Relaxed point defects in GaCo11 (P-3m1)

Each is one defect in a periodic cell, named by the atoms that it adds and removes. Nearby atoms may have rearranged, and its site needn't be the most stable one. Unless it was free, the lattice is the bulk crystal's, which may come from another functional.

One interstitial H atom (Co66Ga6H, net moment 114.5 μB), relaxed in r2SCAN with the lattice free:
73
Lattice="-7.4852 -4.3216 0 14.9704 0 0 7.4852 4.3216 12.1873" pbc="T T T"
Ga -2.502 -1.458 1.006
Ga 2.497 -1.473 1.006
Ga 7.495 -1.458 1.006
Co -6.247 -3.638 1.054
Co -3.73 -3.638 1.054
Co -1.264 -3.625 1.054
Co 1.234 -3.615 1.093
Co 3.759 -3.615 1.093
Co 6.257 -3.625 1.054
Co 9.982 -1.48 1.093
Co -0.006 -1.446 1.054
Co 4.999 -1.446 1.054
Co -4.989 -2.912 3.098
Co -2.496 -2.902 3.101
Co -0.007 -2.898 3.098
Co 2.497 -2.903 3.108
Co 5 -2.898 3.098
Co 7.489 -2.902 3.101
Co -1.248 -0.741 3.101
Co 1.249 -0.744 3.101
Co 3.744 -0.744 3.101
Co 6.241 -0.741 3.101
Co 8.734 -0.742 3.108
Co 11.229 -0.742 3.108
Co -2.49 -1.464 5.078
Co 0.003 -1.458 5.052
Co 2.497 -1.459 5.078
Co 4.99 -1.458 5.052
Co 7.483 -1.464 5.078
Co 9.982 -1.461 5.056
Co 1.245 0.697 5.052
Co 3.748 0.697 5.052
Co 6.236 0.695 5.052
Co 8.736 0.697 5.056
Co 11.228 0.697 5.056
Co 13.727 0.695 5.052
Co -1.243 -0.739 7.112
Co 1.245 -0.741 7.112
Co 3.748 -0.741 7.112
Co 6.236 -0.739 7.112
Co 8.736 -0.741 7.108
Co 11.228 -0.741 7.108
Co 2.497 1.415 7.086
Co 4.99 1.414 7.112
Co 7.483 1.42 7.086
Co 9.982 1.417 7.108
Co 12.48 1.42 7.086
Co 14.973 1.414 7.112
Co 1.249 0.7 9.064
Co 3.744 0.7 9.064
Co 6.241 0.697 9.064
Co 8.734 0.698 9.057
Co 11.229 0.698 9.057
Co 13.723 0.697 9.064
Co 5 2.854 9.066
Co 7.489 2.858 9.064
Co 9.982 2.868 9.066
Co 12.475 2.858 9.064
Co 14.964 2.854 9.066
Co 17.467 2.859 9.057
Co 4.999 1.402 11.11
Co 9.982 1.436 11.071
Co 14.965 1.402 11.11
Co 6.257 3.581 11.11
Co 8.723 3.594 11.11
Co 11.24 3.594 11.11
Co 13.706 3.581 11.11
Co 16.204 3.571 11.071
Co 18.73 3.571 11.071
Ga 2.497 1.428 11.159
Ga 7.495 1.414 11.159
Ga 12.468 1.414 11.159
H 17.467 4.3 12.176
